Relaxed point defects in Ba4Ga4SnSe12 (P-421c)

Each is one defect in a periodic cell, named by the atoms that it adds and removes. Nearby atoms may have rearranged, and its site needn't be the most stable one. Unless it was free, the lattice is the bulk crystal's, which may come from another functional.

Se in place of one Ba atom (Ba15Ga16Se49Sn4, charge -2), loosely relaxed in r2SCAN+rVV10:
84
Lattice="0 0 12.9737 13.6634 0 0 0 13.6634 0" pbc="T T T"
Sn 0.064 0.097 0.058
Se 4.901 0.205 0.311
Ba 6.519 10.989 0.31
Se 8.752 13.352 0.303
Ga 3.37 2.015 0.38
Ba 7.207 2.647 0.367
Ga 10.379 11.667 0.359
Se 4.315 4.031 1.365
Se 9.615 9.597 1.427
Se 10.472 2.681 1.641
Se 8.24 5.737 1.553
Se 5.376 8.126 1.593
Se 1.424 1.458 1.7
Se 12.268 12.424 1.668
Se 2.693 10.929 1.877
Ga 10.032 4.722 2.813
Se 13.318 4.427 2.949
Se 11.891 6.324 2.85
Se 1.923 7.084 2.912
Ga 3.446 8.839 2.9
Ba 13.425 9.525 2.946
Sn 6.803 6.899 3.279
Se 7.047 11.729 3.539
Ba 9.553 0.289 3.612
Se 6.703 1.963 3.624
Ga 4.907 3.504 3.643
Ga 8.821 10.19 3.622
Ba 4.169 13.461 3.57
Se 12.605 1.272 4.622
Se 2.808 2.779 4.617
Se 10.893 10.969 4.626
Se 8.146 8.277 4.945
Se 1.322 12.185 4.888
Ga 12.402 3.639 5.032
Se 5.652 5.41 4.962
Se 9.936 4.024 5.078
Se 4.037 9.492 5.156
Ba 2.597 6.401 6.064
Se 0.184 8.743 6.189
Ga 1.984 10.266 6.194
Ba 11.023 6.985 6.28
Sn 0.042 0.029 6.501
Se 13.508 4.952 6.575
Se 4.992 0.212 6.796
Ga 3.444 1.994 6.792
Ba 6.542 10.986 6.798
Se 8.779 13.393 6.79
Ba 7.362 2.676 6.882
Ga 10.387 11.688 6.868
Se 4.299 4.02 7.827
Se 9.556 9.631 7.862
Se 8.227 5.676 8.031
Se 1.536 1.257 8.145
Se 5.328 8.094 8.072
Se 12.284 12.414 8.19
Se 10.741 2.81 8.303
Se 2.648 10.817 8.439
Ga 10.097 4.802 9.359
Se 1.894 6.937 9.431
Ga 3.413 8.719 9.424
Ba 13.354 9.418 9.409
Ba 0.062 3.978 9.506
Se 11.633 6.65 9.453
Sn 6.78 6.858 9.731
Ba 9.498 0.31 10.031
Se 7.01 11.723 10.016
Ba 4.172 13.405 10.038
Se 6.647 1.924 10.083
Ga 4.905 3.508 10.089
Ga 8.783 10.175 10.08
Se 2.831 2.739 11.109
Se 10.859 10.928 11.092
Se 12.347 1.404 11.324
Se 1.249 12.271 11.327
Se 5.568 5.422 11.428
Se 8.026 8.302 11.417
Se 9.531 4.284 11.625
Se 3.978 9.435 11.659
Ga 11.572 3.356 12.595
Se 13.3 4.918 12.569
Ba 10.978 7.147 12.57
Ga 1.95 10.343 12.634
Ba 2.516 6.383 12.718
Se 0.178 8.788 12.693

Se in place of one Ba atom (Ba15Ga16Se49Sn4, charge -4), loosely relaxed in r2SCAN+rVV10:
84
Lattice="0 0 12.9737 13.6634 0 0 0 13.6634 0" pbc="T T T"
Sn 0.408 0.029 0.152
Ba 6.379 11.064 0.343
Se 8.691 13.38 0.287
Se 4.775 0.298 0.374
Ba 7.3 2.586 0.383
Ga 10.33 11.678 0.37
Ga 3.331 2.205 0.508
Se 4.659 4.083 1.337
Se 9.372 9.65 1.343
Se 5.399 8.098 1.541
Se 8.297 5.592 1.569
Se 12.167 12.45 1.647
Se 2.744 11.004 1.737
Se 1.303 2.22 1.799
Se 10.8 2.791 1.793
Se 1.339 4.499 2.533
Ga 10.314 4.902 2.84
Ga 3.513 8.977 2.83
Se 11.708 6.764 2.915
Se 1.864 7.366 2.896
Ba 13.303 9.601 2.871
Sn 6.839 6.851 3.207
Ba 9.568 0.257 3.534
Ga 8.729 10.186 3.592
Se 6.99 11.777 3.576
Ba 4.073 13.514 3.596
Se 6.662 1.876 3.664
Ga 4.919 3.499 3.65
Se 10.806 10.926 4.643
Se 12.476 1.406 4.797
Se 2.856 2.785 4.758
Se 1.263 12.184 4.849
Se 5.656 5.424 4.941
Se 8.034 8.294 4.929
Se 9.663 4.153 5.05
Se 4.086 9.538 5.094
Ba 2.492 6.208 5.826
Ga 11.702 3.321 6.06
Ba 11 7.13 6.102
Ga 2.014 10.225 6.122
Se 0.207 8.723 6.156
Se 13.36 4.905 6.344
Sn -0.001 13.645 6.512
Ba 6.507 10.977 6.835
Se 8.782 13.422 6.806
Se 4.952 0.108 6.884
Ga 3.467 1.934 6.883
Ba 7.214 2.612 6.865
Ga 10.32 11.653 6.878
Se 4.291 3.997 7.892
Se 9.454 9.62 7.875
Se 8.229 5.593 8.011
Se 5.358 8.02 8.016
Se 1.489 1.218 8.176
Se 12.245 12.34 8.188
Se 10.828 2.776 8.27
Se 2.738 10.743 8.341
Ga 10.123 4.849 9.344
Ba 0.163 4.068 9.448
Se 11.598 6.677 9.38
Se 1.919 6.873 9.36
Ga 3.445 8.64 9.372
Ba 13.409 9.383 9.424
Sn 6.786 6.806 9.708
Ba 9.558 0.299 10.103
Se 6.618 1.841 10.102
Ga 4.921 3.481 10.143
Ga 8.733 10.171 10.115
Se 6.99 11.751 10.05
Ba 4.033 13.347 10.118
Se 10.816 10.905 11.099
Se 1.115 12.005 11.102
Se 2.837 2.776 11.151
Se 12.469 1.299 11.36
Se 5.614 5.401 11.443
Se 7.984 8.27 11.404
Se 9.605 4.051 11.533
Se 3.986 9.33 11.618
Se 13.209 4.987 12.429
Ga 1.923 10.267 12.514
Ga 11.723 3.224 12.576
Ba 10.903 7.121 12.653
Se 0.166 8.689 12.679
Ba 2.451 6.206 12.885

Se in place of one Ba atom (Ba15Ga16Se49Sn4, charge +1, atomic moments summing to 0.6 μB), relaxed in r2SCAN+rVV10:
84
Lattice="0 0 12.9737 13.6634 0 0 0 13.6634 0" pbc="T T T"
Sn 0.126 0.053 0.031
Se 4.955 0.252 0.255
Ba 7.255 2.67 0.342
Ba 6.482 10.989 0.315
Se 8.751 13.353 0.294
Ga 3.395 2.016 0.386
Ga 10.375 11.663 0.368
Se 4.321 4.056 1.337
Se 9.634 9.59 1.442
Se 5.409 8.009 1.499
Se 8.439 5.712 1.584
Se 1.44 1.435 1.685
Se 12.241 12.521 1.663
Se 10.786 2.68 1.791
Se 2.839 10.993 1.805
Se 1.744 7.328 2.443
Ga 3.512 8.881 2.747
Ga 10.203 4.688 2.885
Ba 13.365 9.786 3.014
Se 11.953 6.409 3.053
Sn 6.85 6.845 3.223
Se 6.96 11.716 3.529
Ba 4.136 13.531 3.492
Ba 9.433 0.245 3.575
Se 6.634 1.965 3.569
Ga 4.868 3.538 3.606
Ga 8.74 10.188 3.603
Se 13.621 4.867 3.832
Se 2.731 2.863 4.594
Se 10.791 10.963 4.665
Se 12.428 1.386 4.765
Se 5.622 5.427 4.924
Se 7.993 8.316 4.94
Se 1.303 12.223 4.857
Se 9.589 4.147 5.132
Se 3.969 9.335 5.07
Ba 2.598 6.38 6.001
Ga 11.527 3.131 6.111
Se 0.186 8.692 6.125
Ga 1.975 10.25 6.115
Se 13.232 4.897 6.169
Ba 10.837 7.24 6.206
Sn 13.625 13.645 6.502
Se 4.836 0.21 6.732
Ga 3.31 2.004 6.776
Ba 7.08 2.632 6.809
Ba 6.441 11.02 6.802
Se 8.724 13.471 6.812
Ga 10.282 11.722 6.886
Se 4.165 4.021 7.848
Se 9.447 9.672 7.888
Se 8.298 5.578 8.006
Se 5.41 8.016 7.997
Se 1.425 1.268 8.134
Se 12.222 12.371 8.195
Se 2.74 10.791 8.329
Se 11.008 2.752 8.401
Ga 10.18 4.841 9.333
Se 11.817 6.564 9.288
Se 1.916 6.952 9.302
Ga 3.502 8.699 9.316
Ba 13.441 9.455 9.359
Ba 0.289 4.061 9.595
Sn 6.869 6.833 9.693
Se 6.681 1.908 10.019
Ba 4.168 13.413 10.02
Ba 9.499 0.236 10.069
Ga 4.948 3.489 10.066
Ga 8.769 10.169 10.136
Se 7.006 11.719 10.051
Se 2.879 2.743 11.113
Se 10.898 10.851 11.127
Se 12.443 1.413 11.319
Se 1.235 12.168 11.28
Se 5.715 5.363 11.393
Se 8.072 8.247 11.423
Se 9.693 4.176 11.576
Se 4.038 9.376 11.568
Ba 2.72 6.289 12.478
Ba 11.054 7.133 12.523
Ga 2.081 10.334 12.607
Ga 11.734 3.327 12.654
Se 13.433 4.917 12.761
Se 0.343 8.716 12.873

Se in place of one Ba atom (Ba15Ga16Se49Sn4, charge -1, atomic moments summing to 0.7 μB), relaxed in r2SCAN+rVV10:
84
Lattice="0 0 12.9737 13.6634 0 0 0 13.6634 0" pbc="T T T"
Sn 0.073 0.096 0.047
Se 4.9 0.213 0.304
Ba 6.517 11.005 0.3
Ga 10.382 11.667 0.35
Se 8.764 13.365 0.286
Ga 3.364 2.016 0.379
Ba 7.205 2.625 0.368
Se 4.317 4.035 1.351
Se 9.608 9.603 1.419
Se 8.226 5.732 1.523
Se 5.387 8.128 1.579
Se 1.417 1.464 1.697
Se 10.566 2.68 1.712
Se 12.266 12.435 1.656
Se 2.71 10.941 1.862
Ga 9.969 4.717 2.8
Se 11.79 6.408 2.908
Se 1.943 7.109 2.911
Ga 3.47 8.863 2.891
Ba 13.453 9.57 2.951
Se 13.336 4.642 3.075
Sn 6.798 6.901 3.273
Se 7.021 11.697 3.536
Ba 9.495 0.243 3.592
Se 6.693 1.962 3.619
Ga 4.901 3.508 3.625
Ga 8.814 10.178 3.619
Ba 4.165 13.465 3.561
Se 12.584 1.223 4.564
Se 2.8 2.791 4.6
Se 10.888 10.961 4.615
Se 8.156 8.259 4.939
Se 1.317 12.181 4.889
Se 5.666 5.399 4.956
Ga 12.23 3.519 5.053
Se 9.853 4.032 5.073
Se 4.033 9.495 5.156
Ba 2.643 6.425 6.069
Se 0.183 8.719 6.19
Ga 1.976 10.259 6.197
Ba 11.008 6.996 6.324
Se 13.507 4.882 6.43
Sn 0.029 0.024 6.494
Se 4.959 0.211 6.789
Ga 3.42 2 6.78
Ba 6.537 10.988 6.803
Se 8.776 13.396 6.783
Ba 7.312 2.648 6.89
Ga 10.377 11.682 6.854
Se 4.28 4.02 7.829
Se 9.558 9.627 7.866
Se 8.254 5.65 8.046
Se 1.502 1.285 8.128
Se 5.343 8.08 8.062
Se 12.269 12.417 8.18
Se 10.817 2.815 8.288
Se 2.661 10.805 8.434
Ga 10.123 4.776 9.361
Se 1.899 6.931 9.429
Ga 3.431 8.712 9.418
Ba 13.373 9.437 9.415
Ba 0.125 4.033 9.523
Se 11.708 6.592 9.478
Sn 6.794 6.851 9.729
Ba 9.512 0.312 10.014
Se 7.018 11.731 10.013
Ba 4.17 13.408 10.036
Se 6.649 1.925 10.085
Ga 4.906 3.51 10.09
Ga 8.781 10.177 10.082
Se 2.828 2.745 11.107
Se 10.864 10.925 11.086
Se 12.376 1.428 11.304
Se 1.245 12.264 11.313
Se 5.588 5.415 11.427
Se 8.039 8.295 11.413
Se 9.552 4.268 11.635
Se 3.983 9.439 11.651
Ga 11.558 3.319 12.605
Ba 10.989 7.169 12.569
Ga 1.952 10.344 12.626
Ba 2.574 6.425 12.717
Se 0.185 8.779 12.7
Se 13.319 4.86 12.8

Se in place of one Ba atom (Ba15Ga16Se49Sn4, charge -3, atomic moments summing to 0.6 μB), loosely relaxed in r2SCAN+rVV10:
84
Lattice="0 0 12.9737 13.6634 0 0 0 13.6634 0" pbc="T T T"
Sn 0.369 13.587 0.125
Ba 6.395 11.069 0.34
Se 8.699 13.399 0.287
Se 4.747 0.295 0.373
Ba 7.264 2.605 0.397
Ga 10.307 11.665 0.368
Ga 3.325 2.198 0.479
Se 9.34 9.642 1.342
Se 4.555 4.104 1.373
Se 5.414 8.1 1.541
Se 8.297 5.594 1.588
Se 12.165 12.38 1.647
Se 1.241 2.109 1.708
Se 10.773 2.784 1.812
Se 2.727 10.953 1.753
Se 0.976 4.399 2.223
Ga 3.511 8.915 2.834
Ga 10.305 4.903 2.86
Se 11.709 6.76 2.926
Ba 13.375 9.53 2.896
Se 1.951 7.209 2.951
Sn 6.841 6.856 3.226
Ba 9.579 0.235 3.539
Ga 8.744 10.17 3.605
Se 7.004 11.767 3.579
Ba 4.135 13.452 3.608
Se 6.681 1.883 3.65
Ga 4.943 3.493 3.663
Se 10.829 10.905 4.638
Se 2.844 2.791 4.674
Se 12.476 1.419 4.787
Se 1.266 12.206 4.835
Se 8.044 8.287 4.948
Se 5.66 5.419 4.956
Se 9.69 4.167 5.078
Se 4.085 9.562 5.079
Ba 2.576 6.363 6.028
Ga 11.743 3.337 6.067
Ba 11.026 7.122 6.124
Ga 2.017 10.263 6.114
Se 0.222 8.745 6.179
Se 13.431 4.905 6.336
Sn 13.655 13.656 6.501
Ga 3.414 2.003 6.845
Ba 6.496 11.005 6.844
Se 8.783 13.42 6.804
Se 4.918 0.183 6.854
Ba 7.234 2.623 6.861
Ga 10.323 11.649 6.865
Se 4.288 4.024 7.869
Se 9.455 9.617 7.868
Se 8.254 5.606 8.016
Se 5.364 8.026 8.01
Se 1.474 1.254 8.157
Se 12.247 12.346 8.179
Se 10.854 2.786 8.277
Se 2.767 10.768 8.328
Ga 10.131 4.845 9.355
Se 11.634 6.653 9.436
Se 1.927 6.904 9.406
Ga 3.466 8.674 9.373
Ba 13.399 9.395 9.429
Ba 0.149 4.076 9.475
Sn 6.802 6.818 9.703
Se 6.985 11.765 10.048
Ba 9.557 0.297 10.096
Se 6.613 1.856 10.1
Ga 4.923 3.495 10.125
Ga 8.726 10.177 10.098
Ba 4.031 13.375 10.099
Se 2.834 2.816 11.148
Se 10.805 10.905 11.098
Se 1.119 11.983 11.07
Se 12.469 1.292 11.376
Se 5.63 5.401 11.434
Se 7.978 8.285 11.402
Se 9.609 4.059 11.552
Se 4.003 9.352 11.616
Ga 1.927 10.261 12.514
Ga 11.681 3.195 12.603
Se 13.215 4.969 12.553
Ba 10.881 7.146 12.681
Se 0.189 8.664 12.692
Ba 2.534 6.287 12.807

Se in place of one Ga atom (Ba16Ga15Se49Sn4, charge +1), relaxed in r2SCAN+rVV10:
84
Lattice="0 0 12.9737 13.6634 0 0 0 13.6634 0" pbc="T T T"
Se 4.894 0.189 0.288
Ga 3.343 1.961 0.347
Ba 7.127 2.651 0.312
Ba 6.56 11.017 0.314
Ga 10.329 11.723 0.347
Se 8.769 13.479 0.293
Se 4.154 4.016 1.367
Se 9.541 9.654 1.362
Se 8.272 5.592 1.54
Se 5.39 8.059 1.529
Se 1.44 1.261 1.677
Se 12.226 12.434 1.675
Se 10.961 2.824 1.884
Se 2.664 10.85 1.893
Ga 3.479 8.775 2.825
Ba 13.314 9.483 2.846
Ba 0.271 4.181 2.942
Ga 10.156 4.883 2.892
Se 11.707 6.655 2.979
Se 1.92 7.038 2.987
Sn 6.827 6.823 3.217
Ba 9.5 0.287 3.544
Se 6.64 1.918 3.535
Se 7.02 11.728 3.543
Ba 4.161 13.399 3.523
Ga 4.889 3.487 3.594
Ga 8.782 10.168 3.59
Se 1.043 12.377 4.539
Se 2.816 2.717 4.614
Se 10.855 10.929 4.62
Se 12.401 1.525 4.796
Se 5.638 5.373 4.921
Se 8.009 8.288 4.918
Se 9.617 4.159 5.124
Se 4.143 9.46 5.076
Ga 11.7 3.414 6.137
Se 2.016 10.431 6.116
Se 13.448 5.008 6.201
Ba 2.753 6.439 6.182
Ba 10.859 7.105 6.184
Se 0.345 8.782 6.167
Sn 13.641 0.048 6.436
Se 4.85 0.132 6.762
Ga 3.336 1.939 6.831
Ba 7.123 2.614 6.792
Ba 6.598 11.036 6.824
Ga 10.346 11.706 6.841
Se 8.805 13.479 6.776
Se 4.177 3.98 7.845
Se 9.539 9.652 7.862
Se 1.434 1.227 8.149
Se 8.26 5.559 8.05
Se 5.412 8.077 8.075
Se 12.273 12.399 8.129
Se 10.987 2.822 8.355
Se 2.693 10.759 8.591
Ba 0.268 4.152 9.425
Ga 10.172 4.866 9.379
Se 11.71 6.65 9.43
Se 1.918 6.979 9.422
Ga 3.539 8.662 9.474
Ba 13.34 9.467 9.481
Sn 6.857 6.818 9.743
Ba 9.501 0.301 10.042
Se 6.655 1.936 10.024
Se 7.028 11.734 10.034
Ga 4.893 3.493 10.09
Ga 8.791 10.177 10.091
Ba 4.195 13.409 10.053
Se 2.82 2.704 11.09
Se 10.852 10.995 11.088
Se 12.431 1.438 11.285
Se 1.259 12.22 11.299
Se 5.588 5.398 11.416
Se 8.08 8.275 11.418
Se 9.646 4.128 11.606
Se 4.032 9.455 11.686
Ga 11.703 3.326 12.624
Ga 1.958 10.315 12.625
Se 13.457 4.893 12.687
Ba 2.633 6.476 12.664
Ba 10.985 7.1 12.67
Se 0.201 8.744 12.668
Sn 0.009 0.009 12.972

Se in place of one Sn atom (Ba16Ga16Se49Sn3, charge +2), relaxed in r2SCAN+rVV10:
84
Lattice="0 0 12.9737 13.6634 0 0 0 13.6634 0" pbc="T T T"
Se 4.865 0.149 0.329
Ga 3.328 1.923 0.344
Ba 7.053 2.67 0.277
Ba 6.607 11 0.283
Ga 10.329 11.739 0.335
Se 8.797 13.516 0.304
Se 4.05 4.01 1.334
Se 9.596 9.654 1.325
Se 8.262 5.534 1.618
Se 5.397 8.134 1.625
Se 1.388 1.165 1.69
Se 12.271 12.485 1.69
Se 11.035 2.796 1.89
Se 2.615 10.868 1.895
Ba 0.3 4.213 2.932
Ga 10.179 4.827 2.936
Ga 3.479 8.84 2.943
Ba 13.363 9.44 2.919
Se 11.708 6.613 2.986
Se 1.961 7.043 2.988
Sn 6.833 6.834 3.269
Se 6.58 1.933 3.501
Ga 4.821 3.488 3.547
Ga 8.843 10.18 3.544
Se 7.084 11.734 3.504
Ba 9.436 0.421 3.579
Ba 4.225 13.236 3.603
Se 2.761 2.546 4.486
Se 10.905 11.128 4.47
Se 12.448 1.435 4.8
Se 1.214 12.233 4.806
Se 5.531 5.381 4.91
Se 8.133 8.287 4.911
Se 9.683 4.013 5.179
Se 3.974 9.647 5.184
Ga 11.79 3.286 6.189
Se 13.511 4.886 6.202
Ba 2.672 6.635 6.213
Ba 10.983 7.03 6.21
Se 0.147 8.773 6.185
Ga 1.865 10.375 6.19
Sn 0 0.006 6.487
Se 4.887 0.149 6.79
Ga 3.291 1.876 6.787
Ba 7.027 2.672 6.755
Ba 6.632 10.991 6.755
Ga 10.374 11.795 6.78
Se 8.775 13.518 6.765
Se 4.021 3.983 7.798
Se 9.635 9.69 7.784
Se 8.284 5.533 8.055
Se 5.373 8.136 8.065
Se 1.435 1.218 8.172
Se 12.226 12.451 8.167
Se 11.107 2.752 8.497
Se 2.53 10.908 8.502
Ba 0.423 4.218 9.388
Ga 10.17 4.823 9.428
Ga 3.484 8.849 9.432
Ba 13.23 9.44 9.367
Se 11.733 6.576 9.464
Se 1.93 7.086 9.473
Sn 6.827 6.828 9.701
Ba 9.436 0.287 10.034
Se 6.621 1.956 9.985
Ga 4.829 3.48 10.032
Ga 8.834 10.178 10.031
Se 7.041 11.701 9.981
Ba 4.219 13.361 10.055
Se 2.8 2.617 11.079
Se 10.864 11.036 11.073
Se 12.474 1.406 11.245
Se 8.127 8.262 11.348
Se 1.168 12.268 11.26
Se 5.536 5.395 11.355
Se 9.65 4.072 11.647
Se 4.016 9.608 11.646
Ga 11.736 3.332 12.627
Se 0.152 8.798 12.645
Ga 1.926 10.338 12.626
Se 13.521 4.86 12.665
Ba 2.677 6.611 12.696
Ba 10.994 7.055 12.692
Se 13.659 0.007 12.964

Se in place of one Sn atom (Ba16Ga16Se49Sn3, charge +1, atomic moments summing to 0.7 μB), relaxed in r2SCAN+rVV10:
84
Lattice="0 0 12.9737 13.6634 0 0 0 13.6634 0" pbc="T T T"
Se 4.869 0.156 0.308
Ga 3.315 1.92 0.346
Ba 7.061 2.659 0.281
Ba 6.6 11.004 0.282
Ga 10.344 11.742 0.346
Se 8.791 13.507 0.3
Se 4.065 4.005 1.34
Se 9.588 9.655 1.335
Se 8.262 5.547 1.599
Se 5.398 8.119 1.602
Se 1.401 1.181 1.701
Se 12.255 12.472 1.709
Se 11.028 2.798 1.888
Se 2.627 10.868 1.894
Ba 0.301 4.204 2.931
Ga 10.177 4.834 2.919
Ga 3.483 8.83 2.922
Ba 13.358 9.454 2.926
Se 11.712 6.618 2.982
Se 1.95 7.044 2.981
Sn 6.831 6.832 3.259
Se 6.595 1.936 3.506
Se 7.064 11.728 3.504
Ba 9.447 0.384 3.573
Ga 4.833 3.489 3.56
Ga 8.828 10.177 3.554
Ba 4.215 13.277 3.583
Se 2.779 2.582 4.52
Se 10.885 11.082 4.513
Se 12.436 1.437 4.803
Se 1.224 12.231 4.808
Se 5.538 5.39 4.911
Se 8.122 8.279 4.909
Se 9.674 4.053 5.158
Se 3.988 9.611 5.161
Ga 11.764 3.303 6.177
Se 13.503 4.887 6.196
Ba 2.659 6.613 6.21
Ba 10.999 7.049 6.209
Se 0.157 8.776 6.19
Ga 1.896 10.361 6.178
Sn 13.662 0.005 6.487
Se 4.887 0.158 6.781
Ga 3.304 1.899 6.796
Ba 7.052 2.659 6.761
Ba 6.611 11.002 6.76
Ga 10.362 11.767 6.791
Se 8.775 13.504 6.773
Se 4.056 3.99 7.812
Se 9.609 9.677 7.807
Se 8.274 5.543 8.058
Se 5.385 8.124 8.063
Se 1.436 1.228 8.167
Se 12.227 12.436 8.165
Se 11.073 2.78 8.455
Se 2.576 10.885 8.458
Ba 0.382 4.215 9.397
Ga 10.17 4.838 9.415
Ga 3.485 8.83 9.415
Ba 13.273 9.446 9.388
Se 11.725 6.597 9.464
Se 1.934 7.067 9.465
Sn 6.83 6.831 9.713
Ba 9.454 0.298 10.035
Se 6.62 1.951 9.991
Ga 4.836 3.485 10.049
Ga 8.827 10.175 10.047
Se 7.042 11.708 9.987
Ba 4.208 13.359 10.043
Se 2.8 2.628 11.078
Se 10.863 11.029 11.079
Se 12.468 1.419 11.245
Se 1.186 12.26 11.261
Se 5.543 5.4 11.372
Se 8.116 8.264 11.371
Se 9.653 4.081 11.636
Se 4.004 9.592 11.635
Ga 11.739 3.32 12.621
Ga 1.919 10.35 12.625
Se 13.507 4.871 12.669
Ba 2.655 6.601 12.688
Ba 11.004 7.062 12.689
Se 0.155 8.796 12.663
Se 13.658 0.005 12.97

Ba in place of one Se atom (Ba17Ga16Se47Sn4, charge +2), loosely relaxed in r2SCAN+rVV10:
84
Lattice="0 0 12.9737 13.6634 0 0 0 13.6634 0" pbc="T T T"
Se 4.905 0.176 0.336
Ga 3.449 1.999 0.286
Ba 7.133 2.68 0.295
Ba 6.604 10.922 0.281
Ga 10.22 11.645 0.35
Se 8.747 13.446 0.355
Se 1.283 1.546 1.292
Se 4.136 4.024 1.41
Se 9.654 9.559 1.426
Se 12.255 12.383 1.511
Se 8.218 5.576 1.601
Se 5.338 8.178 1.723
Se 11.036 2.76 1.877
Se 2.543 10.958 1.862
Ba 13.172 9.236 2.76
Ba 0.306 4.268 2.949
Ga 10.113 4.757 2.893
Se 11.641 6.553 2.982
Se 1.962 7.108 3.045
Ga 3.408 8.958 2.979
Sn 6.79 6.804 3.31
Se 6.764 2.05 3.548
Se 7.226 11.628 3.542
Ba 0.874 13.122 3.529
Ba 9.58 0.313 3.63
Ga 4.842 3.432 3.623
Ba 4.703 13.305 3.585
Ga 8.975 10.072 3.668
Se 2.794 2.348 4.517
Se 11.006 11.012 4.653
Se 5.492 5.362 4.972
Se 8.105 8.215 4.985
Se 9.753 3.939 5.131
Se 3.789 10.155 5.075
Se 12.522 1.158 5.208
Se 0.145 8.953 6.101
Ga 11.827 3.267 6.22
Se 13.563 4.858 6.197
Ba 10.988 7.009 6.219
Ba 2.672 6.722 6.27
Ga 1.763 10.596 6.344
Se 4.939 0.138 6.814
Ga 3.331 1.869 6.846
Ba 7.164 2.636 6.833
Ba 6.624 10.965 6.813
Se 8.803 13.423 6.802
Ga 10.41 11.705 6.909
Sn 0.305 13.188 6.854
Se 4.111 3.988 7.756
Se 9.578 9.609 7.847
Se 8.25 5.591 8.02
Se 5.351 8.138 8.062
Se 1.529 1.207 8.319
Se 10.932 2.816 8.4
Se 12.162 12.398 8.433
Se 2.639 10.857 8.54
Ba 0.304 4.152 9.439
Ga 10.125 4.868 9.392
Se 11.726 6.59 9.431
Ba 13.269 9.425 9.422
Se 1.911 7.026 9.463
Ga 3.479 8.768 9.47
Sn 6.811 6.833 9.69
Se 6.65 1.96 10.027
Ga 4.883 3.513 9.997
Se 7.004 11.667 10.024
Ba 9.411 0.255 10.051
Ga 8.778 10.121 10.059
Ba 4.214 13.396 10.069
Se 12.293 1.511 11.149
Se 2.866 2.74 11.075
Se 10.802 10.916 11.14
Se 1.225 12.228 11.186
Se 5.554 5.407 11.351
Se 8.056 8.236 11.395
Se 9.611 4.176 11.64
Se 3.984 9.537 11.69
Ga 11.691 3.365 12.615
Ba 10.962 7.074 12.624
Se 0.187 8.727 12.619
Ga 1.877 10.358 12.582
Sn 13.573 0.047 12.721
Se 13.456 4.925 12.675
Ba 2.671 6.539 12.694

Ba in place of one Se atom (Ba17Ga16Se47Sn4, charge +4), relaxed in r2SCAN+rVV10:
84
Lattice="0 0 12.9737 13.6634 0 0 0 13.6634 0" pbc="T T T"
Sn 0.003 0.039 0.034
Se 4.858 0.247 0.233
Ga 3.298 2.027 0.346
Ba 7.096 2.659 0.333
Ba 6.504 10.931 0.299
Ga 10.23 11.84 0.436
Se 8.604 13.492 0.354
Se 9.584 9.657 1.328
Se 4.089 4.062 1.456
Se 8.172 5.619 1.482
Se 1.42 1.32 1.69
Se 5.031 8.059 1.69
Se 12.129 12.63 1.747
Se 10.961 2.844 1.85
Se 2.513 10.919 1.864
Ba 12.953 9.577 2.33
Ga 10.086 4.892 2.822
Ba 0.257 4.288 2.893
Se 11.621 6.673 2.978
Ga 3.275 8.998 3.086
Sn 6.71 6.833 3.156
Ba 4.199 13.414 3.32
Ba 9.511 0.34 3.562
Se 6.625 1.861 3.589
Ga 4.915 3.457 3.642
Se 1.499 7.499 3.591
Ga 8.845 10.1 3.564
Se 7.132 11.712 3.551
Se 2.81 2.69 4.63
Se 10.979 10.672 4.736
Se 12.47 1.542 4.767
Se 7.969 8.245 4.84
Se 1.318 12.306 4.846
Se 5.797 5.293 4.94
Se 9.604 4.046 5.027
Se 3.961 9.657 5.361
Ga 11.713 3.44 6.079
Ba 2.958 6.094 6.144
Se 13.42 5.1 6.172
Ba 10.618 6.942 6.175
Ba 0.574 9.358 6.195
Ga 3.132 11.725 6.341
Sn 0.012 0.143 6.47
Se 4.721 13.53 6.688
Ga 3.292 1.903 6.829
Ba 7.295 2.569 6.84
Ba 6.825 10.858 6.762
Se 8.904 13.42 6.794
Ga 10.406 11.646 6.873
Se 4.366 3.803 7.825
Se 5.354 8.061 8.014
Se 9.717 9.607 8.001
Se 12.429 12.23 8.028
Se 8.194 5.542 8.057
Se 1.451 1.266 8.227
Se 10.942 2.823 8.279
Se 2.373 10.954 8.48
Se 1.658 7.314 8.875
Ga 3.434 8.864 9.246
Ba 0.174 4.195 9.395
Ga 10.117 4.848 9.366
Se 11.644 6.649 9.418
Sn 6.823 6.875 9.725
Ba 13.087 9.531 9.873
Se 6.615 1.775 10.02
Se 6.994 11.712 9.98
Ba 9.477 0.342 10.122
Ga 4.956 3.405 10.122
Ba 4.106 13.317 10.13
Ga 8.767 10.199 10.151
Se 2.808 2.807 11.085
Se 12.473 1.406 11.243
Se 10.765 11.137 11.193
Se 5.678 5.342 11.383
Se 8.048 8.278 11.443
Se 1.171 12.132 11.389
Se 3.997 9.371 11.531
Se 9.631 4.003 11.557
Ba 2.732 6.302 12.385
Ga 11.725 3.28 12.583
Se 13.446 4.899 12.643
Se 0.354 8.451 12.627
Ga 1.992 10.193 12.612
Ba 10.86 6.931 12.665
